Relaxed surfaces of SnZr3O8 (P-4m2)

Miller indices refer to the conventional cell with roughly a = 4.0 Å, c = 10.6 Å. A slab's termination, or an adsorbate's site, needn't be the most stable one. Unless it was free, the lattice is the bulk crystal's, which may come from another functional.

A (101) slab (24 O, 3 Sn and 9 Zr atoms), relaxed in r2SCAN with the first 12 atoms held:
36
Lattice="3.9905 0 0 0 11.4342 0 0 0 24.9293" pbc="T T F"
O 1.995 0.911 11.24
O 0 6.683 11.26
Zr 1.995 2.932 11.992
Sn 0 8.649 11.992
O 0 3.434 12.179
O 1.995 9.111 12.164
O 1.995 4.952 12.745
O 0 10.614 12.724
Zr 0 5.462 12.934
Zr 1.995 11.139 12.92
O 1.995 1.733 13.675
O 0 7.49 13.69
O 1.995 2.395 7.54
O 0 8.164 7.583
O 0 4.841 8.107
O 1.995 10.556 8.191
Zr 1.995 4.233 8.279
Sn 0 9.971 8.352
O 0 0.518 8.959
Zr 1.995 1.143 9.085
O 1.995 6.273 9.05
Zr 0 6.865 9.115
O 1.995 3.188 9.944
O 0 8.892 10.007
O 0 5.219 14.954
O 1.995 10.933 14.957
Zr 1.995 1.582 15.833
Sn 0 7.301 15.773
O 0 2.144 15.871
O 1.995 7.801 15.876
Zr 1.995 9.903 16.604
Zr 0 4.234 16.666
O 0 9.262 16.69
O 1.995 3.575 16.829
O 1.995 0.281 17.372
O 0 6.059 17.366

A (112) slab (40 O, 5 Sn and 15 Zr atoms), relaxed in r2SCAN:
60
Lattice="5.6435 0 0 0 12.1105 0 0 0 27.0231" pbc="T T F"
O 1.693 0.016 7.513
O 2.698 3.071 7.528
O 1.53 6.1 7.558
O 2.794 9.09 7.687
Zr 1.604 1.739 8.524
Zr 2.67 4.785 8.537
Zr 1.566 7.805 8.593
Sn 2.652 10.824 8.644
O 1.276 9.81 9.625
O 2.793 0.73 9.715
O 1.491 3.742 9.685
O 2.763 6.749 9.715
O 5.59 1.664 9.849
O 4.33 4.701 9.864
O 4.204 10.719 9.935
O 5.582 7.701 9.972
Zr 4.31 0.499 11.024
Zr 5.606 3.513 10.997
Zr 4.279 6.522 11.042
Sn 5.55 9.528 11.033
O 4.238 2.363 12.019
O 5.643 5.359 12.048
O 4.167 8.444 12.032
O 0.031 11.391 11.97
O 2.884 0.213 12.536
O 1.377 3.238 12.526
O 1.34 9.264 12.509
O 2.853 6.308 12.573
Zr 2.788 2.11 13.512
Zr 1.448 5.142 13.535
Sn 2.749 8.166 13.512
Zr 1.448 11.189 13.488
O 2.853 10.023 14.45
O 1.377 0.983 14.497
O 2.884 4.008 14.487
O 1.34 7.067 14.514
O 4.238 1.858 15.005
O 4.167 7.887 14.992
O 5.643 10.972 14.975
O 0.031 4.94 15.053
Zr 5.606 0.708 16.026
Zr 4.31 3.722 15.999
Sn 5.55 6.803 15.99
Zr 4.279 9.81 15.981
O 4.204 5.612 17.088
O 5.582 8.631 17.051
O 5.59 2.557 17.174
O 4.33 11.631 17.159
O 1.491 0.479 17.338
O 2.793 3.491 17.308
O 2.763 9.583 17.308
O 1.276 6.521 17.398
Sn 2.652 5.507 18.379
Zr 1.566 8.526 18.43
Zr 1.604 2.482 18.499
Zr 2.67 11.547 18.486
O 2.794 7.241 19.336
O 2.698 1.15 19.495
O 1.693 4.205 19.51
O 1.53 10.232 19.465

A (100) slab (24 O, 3 Sn and 9 Zr atoms), relaxed in r2SCAN with the first 12 atoms held:
36
Lattice="3.9905 0 0 0 10.7152 0 0 0 24.9763" pbc="T T F"
Sn 0 0 11.491
O 1.995 0.494 11.491
O 0 2.097 11.491
Zr 1.995 2.658 11.491
O 1.995 4.821 11.491
O 0 8.618 11.491
O 1.995 3.201 13.486
Zr 1.995 5.358 13.486
O 0 5.894 13.486
O 1.995 7.514 13.486
Zr 0 8.058 13.486
O 0 10.222 13.486
O 1.995 0.5 7.213
O 0 2.115 7.334
O 1.995 4.673 7.475
O 0 8.765 7.508
Sn 0 0.007 7.577
Zr 1.995 2.753 7.589
Zr 1.995 5.378 9.417
O 0 5.891 9.412
Zr 0 8.083 9.402
O 1.995 3.106 9.49
O 1.995 7.504 9.463
O 0 10.317 9.524
Sn 0 0.032 15.499
O 1.995 0.533 15.478
O 1.995 4.946 15.484
O 0 8.495 15.47
O 0 2.138 15.552
Zr 1.995 2.704 15.599
Zr 1.995 5.351 17.401
Zr 0 8.209 17.427
O 0 10.143 17.435
O 1.995 3.411 17.5
O 0 5.896 17.668
O 1.995 7.651 17.772

A (201) slab (48 O, 6 Sn and 18 Zr atoms), relaxed in r2SCAN with the first 30 atoms held:
72
Lattice="3.9905 0 0 0 21.7988 0 0 0 27.0629" pbc="T T F"
O 1.995 17.556 11.221
Zr 0 18.09 11.321
O 0 7.742 11.423
O 0 20.218 11.717
Sn 0 9.804 11.807
O 1.995 10.289 11.897
O 0 11.866 12.191
Zr 1.995 12.416 12.294
O 1.995 2.051 12.393
O 1.995 14.544 12.69
Zr 1.995 4.171 12.788
O 0 4.698 12.886
O 1.995 6.291 13.183
Zr 0 6.826 13.282
O 0 18.276 13.385
O 0 8.953 13.678
Sn 0 20.338 13.769
O 1.995 20.823 13.859
O 0 0.601 14.153
Zr 1.995 1.152 14.255
O 1.995 12.586 14.355
O 1.995 3.279 14.651
Zr 1.995 14.705 14.749
O 0 15.232 14.848
O 1.995 16.825 15.144
Zr 0 17.36 15.244
O 0 7.011 15.346
O 0 19.487 15.64
Sn 0 9.073 15.73
O 1.995 9.558 15.82
O 0 8.585 7.534
O 1.995 11.05 7.689
Sn 0 10.505 7.963
O 0 12.618 8.114
O 1.995 2.883 8.5
Zr 1.995 13.212 8.476
O 0 5.4 8.644
O 1.995 15.118 8.712
Zr 1.995 4.817 8.919
O 1.995 6.977 9.309
Zr 0 7.567 9.267
O 0 19.055 9.513
O 1.995 21.558 9.646
O 0 9.74 9.796
Sn 0 20.972 9.891
O 0 1.243 10.206
Zr 1.995 1.883 10.225
O 1.995 13.215 10.407
O 1.995 4.071 10.731
Zr 1.995 15.469 10.749
O 0 15.937 10.875
O 0 11.144 16.17
O 1.995 1.293 16.296
Zr 1.995 11.68 16.326
O 1.995 13.927 16.632
O 0 4.062 16.731
Zr 1.995 3.51 16.802
Zr 0 6.275 17.212
O 0 17.437 17.275
O 1.995 5.63 17.462
O 0 8.162 17.572
Sn 0 19.653 17.732
O 1.995 20.155 17.747
Zr 1.995 0.567 18.094
O 1.995 12.047 18.327
O 0 21.739 18.291
O 1.995 2.479 18.542
Zr 1.995 13.969 18.585
O 0 14.478 18.943
Zr 0 16.784 19.138
O 1.995 16.182 19.38
O 0 18.698 19.516
